Relaxed structures: Zn0.1875Cd0.8125Se/Cd0.5Mg0.5S0.25Se0.5Te0.25 on GaSb(001)

Each layer is strained to the substrate's lattice, and an alloy is one quasirandom cell.

Bulk Cd0.5Mg0.5S0.25Se0.5Te0.25, strained in its (001) plane (8 Cd, 8 Mg, 4 S, 8 Se and 4 Te atoms), relaxed in r2SCAN+rVV10:
32
Lattice="8.6394 0 0 0 8.6394 0 0 0 12.0011" pbc="T T T"
Cd 8.55 4.318 0.525
Cd 4.439 4.268 0.699
Cd 8.603 8.632 0.699
Mg 4.322 0.107 0.901
Te 2.117 4.31 2.249
Se 2.141 8.629 2.214
Se 6.549 4.373 2.315
Se 6.472 8.574 2.276
Cd 6.488 2.129 3.753
Mg 6.564 6.512 3.825
Cd 2.152 2.043 3.855
Cd 2.122 6.575 3.883
Se 8.615 2.047 5.315
Se 4.338 2.065 5.348
Se 4.393 6.553 5.291
S 8.585 6.609 5.251
Mg 4.323 4.32 6.571
Cd 8.612 4.391 6.551
Mg 0.048 8.573 6.771
Mg 4.265 8.608 6.892
Se 6.529 0.017 8.205
S 2.109 8.592 8.18
Te 6.452 4.302 8.298
Te 2.166 4.354 8.258
Mg 6.649 6.627 9.741
Mg 1.967 6.683 9.73
Cd 2.11 2.003 9.778
Mg 6.562 2.01 9.829
Se 4.379 2.05 11.239
S 8.593 2.089 11.209
S 8.625 6.543 11.175
Te 4.312 6.604 11.195

A superlattice of the two layers (34 Cd, 10 Mg, 5 S, 38 Se, 5 Te and 4 Zn atoms), relaxed in r2SCAN:
96
Lattice="8.6394 0 0 0 8.6394 0 0 0 35.739" pbc="T T T"
Cd 8.622 4.408 0.626
Cd 4.324 4.346 0.716
Zn 8.603 8.545 0.68
Cd 4.347 8.613 0.76
Se 2.016 8.603 2.072
Se 6.621 8.609 2.144
Se 2.121 4.338 2.17
Se 6.509 4.332 2.204
Cd 2.063 2.124 3.626
Cd 6.573 2.136 3.672
Cd 2.077 6.501 3.691
Cd 6.561 6.488 3.723
Se 4.307 2.15 5.05
Se 4.31 6.48 5.105
Se 0.013 2.154 5.316
Se 0.009 6.47 5.348
Zn 0.005 0.001 6.602
Cd 4.32 0.013 6.592
Zn 0.009 4.303 6.616
Cd 4.32 4.299 6.597
Se 2.047 0.001 7.969
Se 6.598 0.001 7.966
Se 2.043 4.311 7.998
Se 6.605 4.311 7.995
Cd 2.083 2.142 9.517
Cd 6.564 2.141 9.522
Cd 2.085 6.49 9.509
Cd 6.563 6.492 9.514
Se 4.32 2.163 10.93
Se 4.32 6.472 10.929
Se 0.009 2.054 11.155
Se 0.009 6.584 11.151
Zn 0.024 0 12.529
Cd 4.315 4.317 12.466
Cd 4.305 8.638 12.454
Cd 0.008 4.319 12.555
Se 2.072 0.006 13.92
Se 6.576 0.004 13.853
Se 2.191 4.311 14.042
Se 6.451 4.314 14.017
Cd 6.478 6.537 15.447
Cd 2.169 2.125 15.535
Cd 6.474 2.1 15.464
Cd 2.166 6.512 15.507
Se 8.611 2.138 17.021
Se 8.616 6.497 16.993
Se 4.348 6.567 17.01
Se 4.352 2.086 17.054
Cd 4.44 4.347 18.466
Cd 8.52 4.327 18.504
Mg 4.343 8.622 18.534
Cd 8.616 8.628 18.574
Se 2.221 8.609 19.974
Se 6.415 8.56 20.044
Te 2.169 4.334 20.088
Se 6.471 4.39 20.181
Cd 6.446 2.101 21.548
Cd 2.198 2.02 21.627
Mg 6.534 6.545 21.636
Cd 2.134 6.608 21.702
S 8.574 6.622 23.031
Se 8.625 2.034 23.053
Se 4.396 6.566 23.114
Se 4.337 2.055 23.178
Cd 8.608 4.38 24.306
Mg 4.335 4.326 24.355
Mg 0.043 8.58 24.545
Mg 4.27 8.603 24.703
S 2.103 8.593 25.948
Se 6.534 0.014 25.983
Te 2.164 4.364 26.016
Te 6.461 4.297 26.075
Cd 2.111 2.01 27.529
Mg 6.647 6.628 27.51
Mg 1.979 6.688 27.488
Mg 6.546 1.997 27.597
S 8.588 2.091 28.944
S 8.634 6.56 28.91
Se 4.373 2.047 29.008
Te 4.313 6.607 28.959
Cd 8.556 4.328 30.231
Cd 8.611 0.003 30.438
Cd 4.423 4.268 30.468
Mg 4.331 0.104 30.666
Se 2.138 0.003 31.968
Te 2.084 4.318 31.994
Se 6.572 4.393 32.026
Se 6.489 8.589 32.026
Cd 6.539 2.167 33.473
Mg 6.586 6.511 33.539
Cd 2.097 2.057 33.61
Cd 2.062 6.585 33.626
Se 4.393 6.494 34.911
Se 4.351 2.147 34.987
S 8.557 6.624 35.035
Se 8.597 2.027 35.133
